Relaxed crystal structures

ScIr2 (P63/mmc), relaxed in r2SCAN:
{"group": "P6_3/mmc", "cell": {"a": 5.204, "c": 8.449}, "sites": [["Sc", "4f", "1/3", "2/3", 0.069], ["Ir", "2a", 0, 0, 0], ["Ir", "6h", 0.8291, 0.6582, 0.25]]}

Sc2Ir3Si (P63/mmc), relaxed in r2SCAN:
{"group": "P6_3/mmc", "cell": {"a": 5.382, "c": 7.583}, "sites": [["Sc", "4f", "1/3", "2/3", 0.0611], ["Si", "2a", 0, 0, 0], ["Ir", "6h", 0.8304, 0.6608, 0.25]]}

YPt2 (P63/mmc), relaxed in r2SCAN:
{"group": "P6_3/mmc", "cell": {"a": 5.426, "c": 8.816}, "sites": [["Y", "4f", "1/3", "2/3", 0.0652], ["Pt", "2a", 0, 0, 0], ["Pt", "6h", 0.8312, 0.6624, 0.25]]}

Sc2Ir3Ge (P63/mmc), relaxed in r2SCAN:
{"group": "P6_3/mmc", "cell": {"a": 5.401, "c": 7.764}, "sites": [["Sc", "4f", "1/3", "2/3", 0.0609], ["Ge", "2a", 0, 0, 0], ["Ir", "6h", 0.8284, 0.6568, 0.25]]}

Y2Ir3Si (P63/mmc), relaxed in PBEsol:
{"group": "P6_3/mmc", "cell": {"a": 5.473, "c": 7.86}, "sites": [["Y", "4f", "1/3", "2/3", 0.0636], ["Si", "2a", 0, 0, 0], ["Ir", "6h", 0.8317, 0.6634, 0.25]]}

Sc2Ir3Ga (P63/mmc), relaxed in r2SCAN:
{"group": "P6_3/mmc", "cell": {"a": 5.406, "c": 7.759}, "sites": [["Sc", "4f", "1/3", "2/3", 0.0603], ["Ga", "2a", 0, 0, 0], ["Ir", "6h", 0.8285, 0.657, 0.25]]}

LaPt2 (P63/mmc), relaxed in r2SCAN:
{"group": "P6_3/mmc", "cell": {"a": 5.523, "c": 9.145}, "sites": [["La", "4f", "1/3", "2/3", 0.0648], ["Pt", "2a", 0, 0, 0], ["Pt", "6h", 0.833, 0.666, 0.25]]}

Sc2Rh3Ir (P63/mmc), relaxed in r2SCAN:
{"group": "P6_3/mmc", "cell": {"a": 5.15, "c": 8.468}, "sites": [["Sc", "4f", "1/3", "2/3", 0.0674], ["Ir", "2a", 0, 0, 0], ["Rh", "6h", 0.83, 0.66, 0.25]]}
